Relaxed surfaces of MnMoO4 (C2/m)

Miller indices refer to the conventional cell with roughly a = 10.5 Å, b = 9.5 Å, c = 7.2 Å, beta = 106.3°. A slab's termination, or an adsorbate's site, needn't be the most stable one. Unless it was free, the lattice is the bulk crystal's, which may come from another functional.

A (110) slab (16 Mn, 16 Mo and 64 O atoms), relaxed in r2SCAN+U:
96
Lattice="8.9698 0 0 0.1162 11.1042 0 0 0 26.8993" pbc="T T F"
O 0.303 4.258 7.507
O 4.849 9.81 7.487
O 6.336 4.158 7.629
O 1.907 9.709 7.635
O 3.284 1.253 7.729
O 6.209 1.374 7.669
O 7.833 6.808 7.74
O 1.789 6.929 7.66
O 0.438 1.189 7.845
O 4.98 6.745 7.83
Mn 7.938 2.686 7.923
O 3.115 4.323 7.85
Mn 3.515 8.236 7.92
O 7.648 9.875 7.889
Mn 4.61 2.856 8.023
Mn 0.185 8.41 8.041
Mo 1.627 5.186 8.211
Mo 6.155 10.737 8.224
Mo 1.896 0.311 8.28
Mo 6.435 5.865 8.273
O 1.345 5.262 9.941
O 5.84 10.808 9.947
O 2.045 0.147 10.015
O 8.102 2.63 9.988
O 6.569 5.694 10.01
O 3.692 8.199 9.984
O 4.57 3.234 10.059
O 0.163 8.775 10.079
Mo 8.332 2.423 11.706
Mo 3.904 7.98 11.704
Mo 4.159 3.135 11.755
Mo 8.709 8.684 11.77
O 2.621 3.902 12.043
Mn 1.198 5.451 12.033
O 7.168 9.457 12.025
Mn 5.742 11.009 12.048
Mn 2.29 0.064 12.092
O 4.005 1.363 12.071
O 0.821 1.547 12.062
Mn 6.825 5.61 12.077
O 8.55 6.909 12.068
O 5.351 7.091 12.07
O 6.969 1.497 12.334
O 2.532 7.059 12.319
O 8.439 4.091 12.469
O 4.018 9.643 12.479
O 5.415 4.089 12.629
O 0.997 9.652 12.632
O 5.485 0.171 14.279
O 1.062 5.718 14.268
O 2.459 0.171 14.431
O 6.997 5.725 14.422
O 3.95 2.741 14.619
O 8.491 8.309 14.555
O 8.286 0.37 14.84
O 1.126 2.725 14.816
O 6.895 2.909 14.84
Mn 8.62 4.206 14.803
Mn 5.275 4.364 14.846
O 5.671 8.282 14.838
O 2.464 8.462 14.841
Mn 4.19 9.752 14.806
O 3.862 5.932 14.852
Mn 0.848 9.915 14.857
Mo 6.746 1.133 15.137
Mo 2.315 6.684 15.134
Mo 2.564 1.831 15.207
Mo 7.122 7.391 15.185
O 6.351 1.02 16.835
O 1.905 6.573 16.828
O 2.738 1.596 16.931
O 8.842 4.074 16.884
O 5.026 4.489 16.941
O 7.347 7.167 16.902
O 4.377 9.647 16.886
O 0.588 10.054 16.951
Mo 8.957 3.898 18.62
Mo 4.511 9.452 18.619
Mo 4.767 4.563 18.673
Mo 0.329 10.12 18.683
Mn 6.234 1.353 18.88
Mn 1.803 6.904 18.869
Mn 2.894 1.513 18.993
Mn 7.436 7.066 18.968
O 5.957 8.55 19.046
O 1.432 3.01 19.085
O 3.283 5.422 19.06
O 7.813 10.977 19.079
O 4.627 2.824 19.242
O 7.549 2.971 19.15
O 0.193 8.382 19.242
O 3.109 8.518 19.153
O 4.502 0.052 19.278
O 0.082 5.607 19.263
O 6.095 5.498 19.359
O 1.66 11.05 19.37

A (110) slab with H added as an adsorbate (1 H, 16 Mn, 16 Mo and 64 O atoms, net moment 1 μB), relaxed in r2SCAN+U with the first 28 atoms held:
97
Lattice="8.9698 0 0 0.1162 11.1042 0 0 0 26.8993" pbc="T T F"
O 0.287 4.267 6.29
O 4.831 9.819 6.291
O 6.187 1.381 6.448
O 6.318 4.163 6.398
O 1.89 9.713 6.399
O 3.266 1.257 6.498
O 7.809 6.811 6.498
O 1.761 6.932 6.452
O 0.421 1.195 6.629
O 3.098 4.334 6.615
O 4.963 6.747 6.619
O 7.64 9.888 6.628
Mn 7.922 2.691 6.694
Mn 3.496 8.242 6.695
Mn 4.589 2.864 6.788
Mn 0.162 8.417 6.793
Mo 1.612 5.189 7
Mo 6.422 5.866 7.05
Mo 6.153 10.744 7.002
Mo 1.88 0.312 7.052
O 1.344 5.246 8.732
O 5.876 10.81 8.733
O 2.039 0.131 8.785
O 8.092 2.649 8.757
O 4.525 3.23 8.828
O 6.573 5.689 8.784
O 3.683 8.199 8.756
O 0.11 8.779 8.832
Mo 8.314 2.418 10.475
Mo 4.137 3.123 10.53
Mo 3.892 7.968 10.473
Mo 8.679 8.67 10.528
O 3.994 1.345 10.83
O 0.804 1.546 10.843
O 2.6 3.891 10.829
Mn 1.177 5.438 10.828
O 8.524 6.898 10.847
O 5.343 7.082 10.827
O 7.15 9.447 10.834
Mn 5.721 10.995 10.83
Mn 2.265 0.055 10.861
Mn 6.801 5.596 10.871
O 6.958 1.477 11.084
O 2.522 7.039 11.076
O 3.998 9.633 11.249
O 8.417 4.073 11.266
O 5.408 4.068 11.391
O 0.978 9.615 11.394
O 1.046 5.676 13.037
O 5.457 0.162 13.068
O 2.433 0.164 13.165
O 6.965 5.703 13.226
O 3.87 2.768 13.33
O 8.468 8.265 13.432
O 5.636 8.274 13.518
Mn 4.158 9.738 13.544
O 8.279 0.296 13.585
O 6.867 2.851 13.612
Mn 8.586 4.177 13.581
O 3.845 5.886 13.591
O 2.46 8.415 13.612
Mn 0.849 9.868 13.598
Mn 5.259 4.323 13.658
O 1.078 2.682 13.801
Mo 6.755 1.076 13.923
Mo 2.305 6.635 13.906
Mo 2.565 1.797 14
Mo 7.049 7.376 13.986
O 6.41 0.946 15.629
O 1.91 6.499 15.602
O 4.454 9.659 15.622
O 2.926 1.49 15.682
O 8.559 4.206 15.653
O 4.991 4.548 15.74
O 7.146 7.222 15.721
O 0.927 10.111 15.697
Mo 8.898 3.926 17.35
Mo 4.414 9.571 17.358
Mo 0.758 9.986 17.42
Mo 4.795 4.709 17.48
O 1.49 3.145 17.558
Mn 6.614 1.082 17.672
Mn 3.058 1.723 17.727
Mn 1.735 6.87 17.651
Mn 7.409 7.193 17.782
O 2.747 8.99 17.79
O 8.131 10.797 17.85
O 3.398 5.712 17.903
O 5.642 8.474 17.937
O 4.635 0.138 17.965
O 7.669 2.826 18.014
O 0.207 8.249 17.96
O 4.585 3.044 18.127
O 6.228 5.514 18.12
O 0.064 5.559 18.102
O 1.536 0.398 18.433
H 0.806 0.968 18.719

A (110) slab with H added as an adsorbate (1 H, 16 Mn, 16 Mo and 64 O atoms, net moment 1 μB), relaxed in r2SCAN+U with the first 28 atoms held:
97
Lattice="8.9698 0 0 0.1162 11.1042 0 0 0 26.8993" pbc="T T F"
O 0.287 4.267 6.29
O 4.831 9.819 6.291
O 6.187 1.381 6.448
O 6.318 4.163 6.398
O 1.89 9.713 6.399
O 3.266 1.257 6.498
O 7.809 6.811 6.498
O 1.761 6.932 6.452
O 0.421 1.195 6.629
O 3.098 4.334 6.615
O 4.963 6.747 6.619
O 7.64 9.888 6.628
Mn 7.922 2.691 6.694
Mn 3.496 8.242 6.695
Mn 4.589 2.864 6.788
Mn 0.162 8.417 6.793
Mo 1.612 5.189 7
Mo 6.422 5.866 7.05
Mo 6.153 10.744 7.002
Mo 1.88 0.312 7.052
O 1.344 5.246 8.732
O 5.876 10.81 8.733
O 2.039 0.131 8.785
O 8.092 2.649 8.757
O 4.525 3.23 8.828
O 6.573 5.689 8.784
O 3.683 8.199 8.756
O 0.11 8.779 8.832
Mo 8.317 2.419 10.475
Mo 4.148 3.121 10.532
Mo 3.902 7.974 10.476
Mo 8.68 8.67 10.527
Mn 2.276 0.053 10.849
O 4.002 1.338 10.819
O 0.804 1.535 10.818
O 2.614 3.894 10.823
Mn 1.182 5.436 10.825
O 8.535 6.892 10.818
O 5.362 7.105 10.848
O 7.152 9.456 10.824
Mn 5.731 11.001 10.837
Mn 6.817 5.602 10.856
O 6.952 1.494 11.096
O 2.544 7.028 11.079
O 8.427 4.077 11.261
O 4.011 9.634 11.256
O 5.429 4.076 11.374
O 0.997 9.615 11.368
O 1.024 5.713 13.039
O 5.479 0.163 13.114
O 2.453 0.172 13.168
O 6.965 5.718 13.198
O 3.893 2.778 13.252
O 8.4 8.309 13.296
O 8.316 0.337 13.498
O 1.08 2.703 13.554
Mn 8.593 4.197 13.599
Mn 5.271 4.329 13.606
O 3.837 5.865 13.592
O 2.476 8.427 13.554
Mn 4.154 9.765 13.591
Mn 0.85 9.863 13.555
O 6.885 2.862 13.675
O 5.594 8.273 13.716
Mo 6.803 1.073 13.936
Mo 2.548 1.848 13.912
Mo 2.312 6.658 13.881
Mo 7.067 7.381 13.976
O 2.8 1.686 15.636
O 1.918 6.584 15.577
O 0.744 9.968 15.597
O 6.563 0.864 15.66
O 8.925 4.072 15.662
O 5.147 4.555 15.697
O 7.36 7.154 15.682
O 4.152 9.784 15.724
Mo 0.627 10.103 17.35
Mo 0.046 3.873 17.4
Mo 4.839 4.658 17.423
Mo 4.32 9.727 17.45
Mn 1.693 6.867 17.615
Mn 6.581 1.243 17.701
Mn 3.073 1.623 17.682
O 3.298 5.446 17.746
Mn 7.387 7.272 17.733
O 5.772 8.764 17.743
O 2.43 10.611 17.818
O 1.442 2.894 17.876
O 7.553 3.027 17.914
O 0.211 8.327 17.89
O 4.699 2.96 18.021
O 8.245 0.047 18.11
O 4.775 0.241 18.052
O 0.119 5.541 18.079
O 6.083 5.701 18.15
O 3.293 8.191 18.252
H 3.951 7.505 18.438

A (110) slab with H added as an adsorbate (1 H, 16 Mn, 16 Mo and 64 O atoms, net moment 1 μB), relaxed in r2SCAN+U with the first 28 atoms held:
97
Lattice="8.9698 0 0 0.1162 11.1042 0 0 0 26.8993" pbc="T T F"
O 0.287 4.267 6.29
O 4.831 9.819 6.291
O 6.187 1.381 6.448
O 6.318 4.163 6.398
O 1.89 9.713 6.399
O 3.266 1.257 6.498
O 7.809 6.811 6.498
O 1.761 6.932 6.452
O 0.421 1.195 6.629
O 3.098 4.334 6.615
O 4.963 6.747 6.619
O 7.64 9.888 6.628
Mn 7.922 2.691 6.694
Mn 3.496 8.242 6.695
Mn 4.589 2.864 6.788
Mn 0.162 8.417 6.793
Mo 1.612 5.189 7
Mo 6.422 5.866 7.05
Mo 6.153 10.744 7.002
Mo 1.88 0.312 7.052
O 1.344 5.246 8.732
O 5.876 10.81 8.733
O 2.039 0.131 8.785
O 8.092 2.649 8.757
O 4.525 3.23 8.828
O 6.573 5.689 8.784
O 3.683 8.199 8.756
O 0.11 8.779 8.832
Mo 8.316 2.423 10.475
Mo 4.145 3.123 10.53
Mo 3.898 7.97 10.476
Mo 8.677 8.67 10.526
O 3.997 1.346 10.833
O 0.802 1.536 10.817
O 2.612 3.893 10.833
Mn 1.179 5.433 10.834
O 8.538 6.892 10.819
O 7.145 9.448 10.818
Mn 5.728 10.999 10.837
Mn 2.275 0.057 10.85
Mn 6.819 5.603 10.858
O 5.357 7.1 10.853
O 6.95 1.495 11.092
O 2.541 7.024 11.079
O 8.425 4.081 11.256
O 4.004 9.631 11.259
O 5.417 4.08 11.384
O 0.991 9.627 11.363
O 5.475 0.155 13.091
O 1.016 5.716 13.067
O 2.439 0.167 13.182
O 6.974 5.722 13.201
O 3.911 2.76 13.326
O 8.406 8.318 13.287
O 8.303 0.344 13.53
O 1.091 2.712 13.537
O 2.442 8.432 13.549
Mn 0.838 9.882 13.534
Mn 8.595 4.191 13.639
Mn 5.27 4.34 13.596
Mn 4.155 9.752 13.585
O 6.889 2.869 13.654
O 3.817 5.871 13.656
O 5.607 8.265 13.737
Mo 6.777 1.084 13.928
Mo 2.539 1.84 13.939
Mo 2.289 6.671 13.915
Mo 7.086 7.381 13.984
O 6.485 0.902 15.642
O 1.87 6.64 15.61
O 0.587 10.004 15.625
O 2.736 1.662 15.667
O 8.971 4.023 15.696
O 5.275 4.548 15.681
O 7.409 7.153 15.686
O 4.055 9.704 15.687
Mo 0.067 3.821 17.438
Mo 4.911 4.618 17.396
Mo 4.231 9.653 17.412
Mo 0.57 10.05 17.363
Mn 6.393 1.27 17.695
Mn 3.085 1.609 17.725
O 3.334 5.343 17.667
Mn 1.762 6.761 17.662
Mn 7.213 7.367 17.723
O 5.829 8.799 17.755
O 8.184 0.039 17.926
O 1.45 2.834 17.942
O 7.561 2.985 17.929
O 0.218 8.36 17.919
O 2.22 10.614 17.865
O 4.776 2.915 17.983
O 4.638 0.244 18.081
O 0.191 5.481 18.122
O 6.099 5.679 18.185
O 3.325 8.086 18.316
H 4.036 7.483 18.579

A (110) slab with H added as an adsorbate (1 H, 16 Mn, 16 Mo and 64 O atoms, net moment 1 μB), relaxed in r2SCAN+U with the first 28 atoms held:
97
Lattice="8.9698 0 0 0.1162 11.1042 0 0 0 26.8993" pbc="T T F"
O 0.287 4.267 6.29
O 4.831 9.819 6.291
O 6.187 1.381 6.448
O 6.318 4.163 6.398
O 1.89 9.713 6.399
O 3.266 1.257 6.498
O 7.809 6.811 6.498
O 1.761 6.932 6.452
O 0.421 1.195 6.629
O 3.098 4.334 6.615
O 4.963 6.747 6.619
O 7.64 9.888 6.628
Mn 7.922 2.691 6.694
Mn 3.496 8.242 6.695
Mn 4.589 2.864 6.788
Mn 0.162 8.417 6.793
Mo 1.612 5.189 7
Mo 6.422 5.866 7.05
Mo 6.153 10.744 7.002
Mo 1.88 0.312 7.052
O 1.344 5.246 8.732
O 5.876 10.81 8.733
O 2.039 0.131 8.785
O 8.092 2.649 8.757
O 4.525 3.23 8.828
O 6.573 5.689 8.784
O 3.683 8.199 8.756
O 0.11 8.779 8.832
Mo 8.318 2.418 10.472
Mo 4.135 3.121 10.528
Mo 3.893 7.969 10.475
Mo 8.678 8.673 10.53
O 3.983 1.347 10.843
O 0.804 1.533 10.809
O 2.608 3.899 10.844
Mn 1.18 5.443 10.83
O 8.535 6.896 10.832
O 7.141 9.442 10.819
Mn 5.723 10.997 10.827
Mn 2.262 0.045 10.866
Mn 6.807 5.602 10.863
O 5.348 7.094 10.857
O 6.957 1.487 11.089
O 2.529 7.034 11.075
O 8.428 4.083 11.248
O 3.994 9.627 11.264
O 5.408 4.06 11.394
O 0.974 9.625 11.393
O 5.475 0.131 13.038
O 1.031 5.726 13.075
O 2.423 0.149 13.209
O 6.973 5.712 13.171
O 8.41 8.316 13.343
O 3.921 2.709 13.412
O 1.088 2.711 13.493
Mn 8.591 4.188 13.545
O 8.274 0.34 13.59
O 6.891 2.871 13.622
Mn 5.266 4.315 13.624
O 3.842 5.86 13.608
O 2.443 8.418 13.596
Mn 4.165 9.735 13.567
Mn 0.828 9.879 13.628
O 5.615 8.228 13.793
Mo 6.735 1.09 13.907
Mo 2.321 6.649 13.93
Mo 2.504 1.822 13.969
Mo 7.1 7.344 14.006
O 6.345 0.948 15.605
O 8.994 4.122 15.602
O 1.968 6.563 15.641
O 4.163 9.765 15.642
O 2.599 1.656 15.705
O 5.259 4.479 15.706
O 7.438 7.034 15.692
O 0.561 10.106 15.72
Mo 8.935 3.99 17.337
Mo 4.499 9.504 17.339
Mo 5.083 4.577 17.457
Mo 0.355 10.203 17.457
Mn 6.193 1.403 17.641
O 6.048 8.708 17.565
O 7.372 3.233 17.727
Mn 1.869 6.946 17.659
Mn 2.927 1.586 17.756
Mn 7.459 7.182 17.766
O 7.785 0.041 17.895
O 3.249 5.227 17.921
O 4.621 2.795 18.012
O 1.333 3.052 17.956
O 0.116 5.674 17.986
O 3.235 8.443 17.994
O 0.223 8.465 18.025
O 4.511 0.055 18.064
O 1.752 11.059 18.103
H 2.729 4.46 18.217
O 6.092 5.727 18.367

A (110) slab with H added as an adsorbate (1 H, 16 Mn, 16 Mo and 64 O atoms, net moment 1 μB), relaxed in r2SCAN+U with the first 28 atoms held:
97
Lattice="8.9698 0 0 0.1162 11.1042 0 0 0 26.8993" pbc="T T F"
O 0.287 4.267 6.29
O 4.831 9.819 6.291
O 6.187 1.381 6.448
O 6.318 4.163 6.398
O 1.89 9.713 6.399
O 3.266 1.257 6.498
O 7.809 6.811 6.498
O 1.761 6.932 6.452
O 0.421 1.195 6.629
O 3.098 4.334 6.615
O 4.963 6.747 6.619
O 7.64 9.888 6.628
Mn 7.922 2.691 6.694
Mn 3.496 8.242 6.695
Mn 4.589 2.864 6.788
Mn 0.162 8.417 6.793
Mo 1.612 5.189 7
Mo 6.422 5.866 7.05
Mo 6.153 10.744 7.002
Mo 1.88 0.312 7.052
O 1.344 5.246 8.732
O 5.876 10.81 8.733
O 2.039 0.131 8.785
O 8.092 2.649 8.757
O 4.525 3.23 8.828
O 6.573 5.689 8.784
O 3.683 8.199 8.756
O 0.11 8.779 8.832
Mo 8.317 2.414 10.471
Mo 4.136 3.118 10.528
Mo 3.896 7.967 10.475
Mo 8.679 8.671 10.53
O 3.984 1.344 10.841
O 0.801 1.527 10.81
O 2.607 3.894 10.842
Mn 1.182 5.441 10.828
O 8.536 6.895 10.835
O 7.143 9.44 10.826
Mn 5.722 10.994 10.828
Mn 2.262 0.042 10.869
Mn 6.806 5.599 10.865
O 5.352 7.095 10.857
O 6.954 1.484 11.084
O 2.535 7.027 11.075
O 8.428 4.078 11.249
O 3.995 9.624 11.264
O 5.406 4.058 11.396
O 0.977 9.618 11.396
O 5.474 0.127 13.04
O 1.044 5.711 13.064
O 2.428 0.143 13.211
O 6.977 5.703 13.174
O 3.917 2.709 13.407
O 8.429 8.297 13.369
O 1.085 2.694 13.513
Mn 8.594 4.179 13.532
O 8.274 0.323 13.582
O 6.896 2.857 13.621
Mn 5.272 4.305 13.634
O 3.849 5.852 13.636
O 2.451 8.408 13.594
Mn 4.171 9.724 13.568
Mn 0.835 9.87 13.636
O 5.628 8.228 13.795
Mo 6.739 1.077 13.91
Mo 2.321 6.64 13.931
Mo 2.511 1.813 13.976
Mo 7.105 7.332 14.017
O 6.357 0.933 15.609
O 8.987 4.141 15.592
O 1.941 6.563 15.636
O 4.153 9.755 15.641
O 2.624 1.643 15.711
O 5.29 4.432 15.717
O 7.427 7.01 15.704
O 0.567 10.113 15.727
Mo 8.908 4 17.321
Mo 4.501 9.487 17.336
Mo 5.197 4.508 17.475
O 6.062 8.712 17.549
Mo 0.361 10.201 17.465
Mn 6.189 1.369 17.65
O 7.281 3.314 17.684
Mn 1.911 6.911 17.657
Mn 2.927 1.581 17.765
Mn 7.466 7.186 17.778
O 7.798 0.052 17.911
O 1.274 3.016 17.926
O 3.341 5.211 17.859
O 0.145 5.671 17.98
O 3.25 8.417 18
O 0.228 8.467 18.028
O 4.508 0.032 18.069
O 4.633 2.75 18.05
H 2.809 4.445 18.127
O 1.765 11.045 18.113
O 6.103 5.747 18.394

A (110) slab with H added as an adsorbate (1 H, 16 Mn, 16 Mo and 64 O atoms, net moment 1 μB), relaxed in r2SCAN+U with the first 28 atoms held:
97
Lattice="8.9698 0 0 0.1162 11.1042 0 0 0 26.8993" pbc="T T F"
O 0.287 4.267 6.29
O 4.831 9.819 6.291
O 6.187 1.381 6.448
O 6.318 4.163 6.398
O 1.89 9.713 6.399
O 3.266 1.257 6.498
O 7.809 6.811 6.498
O 1.761 6.932 6.452
O 0.421 1.195 6.629
O 3.098 4.334 6.615
O 4.963 6.747 6.619
O 7.64 9.888 6.628
Mn 7.922 2.691 6.694
Mn 3.496 8.242 6.695
Mn 4.589 2.864 6.788
Mn 0.162 8.417 6.793
Mo 1.612 5.189 7
Mo 6.422 5.866 7.05
Mo 6.153 10.744 7.002
Mo 1.88 0.312 7.052
O 1.344 5.246 8.732
O 5.876 10.81 8.733
O 2.039 0.131 8.785
O 8.092 2.649 8.757
O 4.525 3.23 8.828
O 6.573 5.689 8.784
O 3.683 8.199 8.756
O 0.11 8.779 8.832
Mo 8.32 2.419 10.472
Mo 4.137 3.121 10.528
Mo 3.892 7.968 10.476
Mo 8.679 8.673 10.53
O 3.986 1.347 10.841
O 0.807 1.535 10.806
O 2.611 3.901 10.845
Mn 1.18 5.442 10.832
O 8.537 6.895 10.829
O 7.141 9.44 10.818
Mn 5.725 10.997 10.827
Mn 2.264 0.046 10.865
Mn 6.81 5.602 10.861
O 5.346 7.091 10.857
O 6.96 1.486 11.092
O 2.526 7.036 11.076
O 8.431 4.083 11.249
O 3.996 9.625 11.265
O 5.412 4.06 11.391
O 0.976 9.627 11.39
O 5.479 0.129 13.038
O 1.025 5.731 13.085
O 2.426 0.151 13.204
O 6.977 5.714 13.167
O 8.408 8.323 13.329
O 3.925 2.71 13.405
O 1.093 2.715 13.487
O 8.279 0.345 13.59
O 6.893 2.874 13.621
Mn 8.593 4.188 13.561
Mn 5.266 4.319 13.614
O 3.841 5.861 13.592
O 2.444 8.42 13.602
Mn 4.169 9.733 13.568
Mn 0.829 9.882 13.621
O 5.616 8.224 13.799
Mo 6.738 1.093 13.904
Mo 2.324 6.649 13.931
Mo 2.508 1.823 13.962
Mo 7.106 7.345 14
O 6.349 0.953 15.602
O 8.998 4.093 15.622
O 1.99 6.556 15.646
O 4.177 9.772 15.644
O 2.602 1.658 15.698
O 5.26 4.508 15.69
O 7.459 7.037 15.684
O 0.569 10.096 15.712
Mo 4.513 9.509 17.342
Mo 8.975 3.971 17.36
Mo 5.046 4.602 17.435
Mo 0.365 10.196 17.449
Mn 6.209 1.411 17.635
O 6.054 8.698 17.566
Mn 2.947 1.589 17.744
Mn 1.865 6.955 17.662
O 7.458 3.163 17.787
Mn 7.473 7.17 17.755
O 7.789 0.022 17.886
O 4.636 2.812 17.974
O 1.403 3.068 17.973
O 3.224 5.24 17.951
O 0.12 5.666 17.996
O 0.236 8.457 18.021
O 3.245 8.452 17.991
O 4.527 0.064 18.066
O 1.76 11.059 18.091
H 2.71 4.473 18.26
O 6.103 5.709 18.338

A (110) slab with H added as an adsorbate (1 H, 16 Mn, 16 Mo and 64 O atoms, net moment 1 μB), relaxed in r2SCAN+U with the first 28 atoms held:
97
Lattice="8.9698 0 0 0.1162 11.1042 0 0 0 26.8993" pbc="T T F"
O 0.287 4.267 6.29
O 4.831 9.819 6.291
O 6.187 1.381 6.448
O 6.318 4.163 6.398
O 1.89 9.713 6.399
O 3.266 1.257 6.498
O 7.809 6.811 6.498
O 1.761 6.932 6.452
O 0.421 1.195 6.629
O 3.098 4.334 6.615
O 4.963 6.747 6.619
O 7.64 9.888 6.628
Mn 7.922 2.691 6.694
Mn 3.496 8.242 6.695
Mn 4.589 2.864 6.788
Mn 0.162 8.417 6.793
Mo 1.612 5.189 7
Mo 6.422 5.866 7.05
Mo 6.153 10.744 7.002
Mo 1.88 0.312 7.052
O 1.344 5.246 8.732
O 5.876 10.81 8.733
O 2.039 0.131 8.785
O 8.092 2.649 8.757
O 4.525 3.23 8.828
O 6.573 5.689 8.784
O 3.683 8.199 8.756
O 0.11 8.779 8.832
Mo 8.323 2.417 10.474
Mo 4.135 3.12 10.526
Mo 3.893 7.973 10.476
Mo 8.686 8.672 10.531
O 3.994 1.346 10.837
O 0.817 1.547 10.828
O 2.608 3.9 10.841
Mn 1.183 5.446 10.831
O 8.536 6.892 10.822
O 5.341 7.082 10.834
O 7.15 9.442 10.817
Mn 5.727 10.991 10.836
Mn 2.274 0.05 10.859
Mn 6.812 5.6 10.852
O 6.971 1.472 11.091
O 2.517 7.053 11.08
O 8.43 4.076 11.257
O 4.003 9.632 11.26
O 5.415 4.06 11.378
O 0.987 9.635 11.382
O 5.463 0.151 13.073
O 1.038 5.721 13.077
O 2.432 0.16 13.203
O 6.976 5.711 13.17
O 8.435 8.32 13.284
O 3.89 2.739 13.367
O 3.866 5.886 13.504
O 8.267 0.338 13.639
O 6.862 2.878 13.593
Mn 8.583 4.2 13.573
Mn 5.261 4.329 13.584
O 5.625 8.241 13.595
O 2.456 8.426 13.635
Mn 4.17 9.737 13.605
Mn 0.836 9.885 13.597
O 1.074 2.71 13.651
Mo 6.73 1.108 13.929
Mo 2.348 6.64 13.908
Mo 7.094 7.378 13.934
Mo 2.527 1.817 13.989
O 6.341 1.031 15.631
O 8.645 4.17 15.64
O 2.063 6.472 15.624
O 7.352 7.174 15.649
O 2.744 1.591 15.711
O 4.978 4.527 15.677
O 4.472 9.616 15.674
O 0.74 10.054 15.693
Mo 8.851 3.889 17.363
Mo 4.867 4.541 17.421
Mo 4.62 9.408 17.406
Mo 0.453 10.113 17.422
Mn 6.328 1.288 17.695
Mn 1.891 6.858 17.666
Mn 7.604 7.034 17.711
Mn 2.988 1.489 17.751
O 6.055 8.488 17.836
O 7.896 10.899 17.774
O 3.21 8.489 17.936
O 4.737 2.803 17.956
O 1.678 3.232 17.95
O 3.42 5.396 17.986
O 6.294 5.376 18.021
O 0.221 5.636 18.034
O 0.327 8.386 17.984
O 4.598 0.008 18.073
O 7.706 2.78 18.143
O 1.732 11.095 18.153
H 2.188 3.992 18.286
